Relaxed surfaces of MnCaSi2O6 (C2/c)

Miller indices refer to the conventional cell with roughly a = 10.0 Å, b = 9.2 Å, c = 5.3 Å, beta = 105.5°. A slab's termination, or an adsorbate's site, needn't be the most stable one. Unless it was free, the lattice is the bulk crystal's, which may come from another functional.

A (110) slab (4 Ca, 4 Mn, 24 O and 8 Si atoms), relaxed in r2SCAN+U:
40
Lattice="5.2793 0 0 1.2839 6.6266 0 0 0 27.8958" pbc="T T F"
O 0.719 0.929 7.538
O 5.894 3.715 8.085
Mn 1.299 5.757 8.054
Si 0.838 2.168 8.507
O 4.814 6.381 8.879
O 2.281 2.147 9.393
Ca 4.116 4.318 9.52
O 4.898 1.967 9.724
Si 3.482 1.046 9.815
O 2.157 5.478 9.937
O 3.193 0.728 11.355
O 5.662 4.289 11.545
Si 1.828 5.141 11.456
O 3.041 4.029 11.832
Ca 1.287 1.858 11.884
O 1.796 6.349 12.506
Si 4.462 4.012 12.722
O 4.768 2.537 13.213
Mn 3.955 0.579 13.315
O 4.444 5.193 13.801
O 2.119 1.434 14.096
Mn 2.608 6.047 14.582
O 1.794 4.089 14.683
Si 2.101 2.615 15.175
O 4.767 0.278 15.39
Ca 5.276 4.769 16.014
O 3.522 2.599 16.064
Si 4.734 1.486 16.44
O 0.901 2.338 16.352
O 3.37 5.898 16.541
O 4.405 1.149 17.959
Si 3.081 5.581 18.082
O 1.664 4.659 18.172
Ca 2.447 2.309 18.379
O 4.281 4.479 18.503
O 1.749 0.246 19.017
Si 5.724 4.459 19.39
Mn 5.264 0.87 19.843
O 0.668 2.912 19.811
O 5.843 5.698 20.358

A (010) slab (6 Ca, 6 Mn, 36 O and 12 Si atoms), relaxed in r2SCAN+U:
60
Lattice="5.2793 0 0 -2.7115 9.6199 0 0 0 28.5794" pbc="T T F"
O 1.69 3.452 7.554
O 3.518 6.168 7.554
Ca -0.036 4.81 7.968
Si 2.187 2.751 8.865
Si 3.02 6.869 8.865
O 2.325 1.149 8.952
O 2.882 8.471 8.952
Mn 3.96 0 9.054
O 3.699 3.352 9.423
O 1.508 6.268 9.423
O 1.051 3.304 10.034
O -1.123 6.316 10.034
Mn 1.32 0 10.555
O 4.8 1.183 10.589
Si -0.447 2.794 10.563
Si 0.375 6.826 10.563
O 0.407 8.437 10.589
Ca 2.604 4.81 11.515
O -0.823 3.516 11.925
O 0.751 6.104 11.925
O 2.101 1.284 12.084
O -2.173 8.336 12.084
Ca 3.96 0 12.516
Si 1.795 2.039 13.444
O 1.787 3.643 13.431
Mn -0.036 4.81 13.432
O 3.421 5.977 13.431
Si -1.867 7.581 13.444
O 0.36 1.464 14.093
O -0.432 8.156 14.093
O 2.999 1.464 14.487
O 2.208 8.156 14.487
Si 4.435 2.039 15.135
O -0.853 3.643 15.148
Mn 2.604 4.81 15.147
O 0.781 5.977 15.148
Si 0.773 7.581 15.135
Ca 1.32 0 16.063
O 4.741 1.284 16.496
O 0.467 8.336 16.496
O 1.816 3.516 16.654
O 3.391 6.104 16.654
Ca -0.036 4.81 17.064
Mn 3.96 0 18.024
O 2.161 1.183 17.991
Si 2.193 2.794 18.016
Si 3.014 6.826 18.016
O -2.233 8.437 17.991
O 3.691 3.304 18.545
O 1.516 6.316 18.545
O 1.06 3.352 19.157
O -1.131 6.268 19.157
Mn 1.32 0 19.525
O -0.314 1.149 19.627
O 0.243 8.471 19.627
Si -0.453 2.751 19.714
Si 0.381 6.869 19.714
Ca 2.604 4.81 20.611
O -0.95 3.452 21.025
O 0.878 6.168 21.025

A (11-1) slab (6 Ca, 6 Mn, 36 O and 12 Si atoms), relaxed in r2SCAN+U:
60
Lattice="6.7498 0 0 -0.4103 7.727 0 0 0 27.8737" pbc="T T F"
O -0.277 6.441 7.575
Ca 1.762 5.315 7.811
O 2.223 3.219 8.026
Mn 0.646 0.546 8.353
O 2.217 7.526 8.422
O 6.054 4.077 8.658
Si 5.731 5.617 8.74
O 5.246 0.719 8.881
O 4.124 5.919 9.011
Si 3.588 7.515 9.245
Si 2.149 2.934 9.58
O 1 1.826 9.946
Mn 5.55 2.493 9.919
O -0.26 6.223 10.174
O 1.672 4.445 10.316
O 3.521 2.712 10.385
O 3.202 7.526 10.879
Si 0.378 5.044 11.13
O 6.009 3.984 11.514
Ca 3.757 4.715 11.485
Ca 1.223 0.53 11.81
O 5.732 1.093 11.964
Si 4.512 0.1 12.265
O 1.014 5.851 12.433
O 4.518 6.39 12.817
O 1.454 2.451 13.068
O 3.388 0.781 13.297
Mn 6.098 2.767 13.284
O 3.959 3.431 13.415
Si 2.877 2.303 13.761
Si 0.855 5.721 14.109
O -0.226 4.594 14.456
Mn 4.384 5.257 14.587
O 0.345 7.244 14.573
O 2.279 5.573 14.803
O 5.964 1.634 15.053
O 2.719 2.173 15.437
Si 6.381 0.198 15.605
O 4.75 6.932 15.907
Ca 2.51 7.495 16.061
Ca -0.024 3.309 16.386
O 4.473 4.041 16.356
Si 3.355 2.981 16.741
O 0.531 0.499 16.992
O 0.212 5.312 17.486
O 2.061 3.579 17.555
O 3.993 1.802 17.697
O 2.733 6.199 17.925
Mn 4.933 5.532 17.951
Si 1.584 5.091 18.291
Si 0.145 0.51 18.625
O 6.358 2.105 18.86
O 5.237 7.306 18.99
Si 4.752 2.408 19.131
O 4.43 3.948 19.212
O 1.516 0.498 19.449
Mn 3.087 7.479 19.517
O 1.511 4.806 19.845
Ca 1.969 2.709 20.06
O 4.009 1.584 20.296

A (22-1) slab (8 Ca, 8 Mn, 48 O and 16 Si atoms), relaxed in r2SCAN+U with the first 36 atoms held:
80
Lattice="6.7498 0 0 -1.4145 11.3107 0 0 0 26.4499" pbc="T T F"
O 1.435 5.262 10.989
O 5.181 10.035 11.026
Si 1.94 3.669 11.246
Ca 0.696 9.383 11.266
O 2.408 0.367 11.436
O 4.937 1.371 11.403
Mn 0.326 0.779 11.52
Si 0.301 6.307 11.642
Si 4.03 9.207 11.776
Mn 5.419 3.425 11.898
O 0.808 2.832 12.015
O 3.337 3.837 11.982
Si 3.806 0.535 12.172
Ca 3.636 6.131 12.152
O 5.9 5.479 12.392
O 2.896 10.252 12.429
O 1.173 7.25 12.741
O 4.496 8.16 12.876
O 0.245 0.247 13.574
O 3.569 1.157 13.708
O 0.43 9.465 14.021
O 5.591 2.928 14.058
Ca 1.106 2.276 14.298
Si 0.936 7.872 14.278
O 3.933 5.575 14.435
O 1.404 4.57 14.468
Mn 6.072 4.982 14.552
Si -0.703 10.51 14.674
Si 4.44 2.1 14.808
Mn 4.415 7.628 14.93
O -0.196 7.036 15.047
O 2.333 8.04 15.014
Si 2.801 4.738 15.204
Ca 2.631 10.335 15.184
O 4.896 9.683 15.424
O 3.307 3.145 15.461
O 0.547 3.026 7.559
O 3.975 4.291 7.851
O 2.495 1.185 8.046
Ca 1.722 4.999 8.115
O -0.486 5.828 8.069
O 2.114 7.365 8.356
O 4.682 8.468 8.43
Mn -0.003 7.704 8.535
Si 1.225 2.121 8.64
Ca 4.925 2.283 8.616
Si 1.56 11.085 8.611
O 3.105 11.066 8.625
Si 5.025 5.078 8.797
O 0.534 9.937 8.893
Mn 5.027 10.386 8.956
Si 3.48 7.647 9.146
O 0.209 1.072 9.325
O 2.063 3.066 9.711
O 4.089 6.199 9.666
O 5.577 3.986 9.869
O -0.11 7.411 10.57
O 3.106 8.416 10.616
O 0.221 11.301 15.834
O 4.851 0.996 15.88
O 5.914 4.421 16.581
O 2.678 5.341 16.739
O 0.653 2.208 16.784
O 4.532 7.335 17.125
Si 1.261 0.76 17.304
Mn 5.049 9.332 17.494
O 2.792 9.781 17.557
Si -0.284 3.329 17.653
Ca -0.183 6.124 17.834
Si 3.516 6.286 17.81
Si 1.767 8.633 17.838
O 0.222 8.652 17.824
Mn 4.745 0.703 17.915
O -1.355 11.249 18.02
O 2.627 1.042 18.094
Ca 3.019 3.408 18.335
O 5.227 2.579 18.381
O 2.246 7.222 18.404
O 0.767 4.116 18.599
O 4.194 5.381 18.891
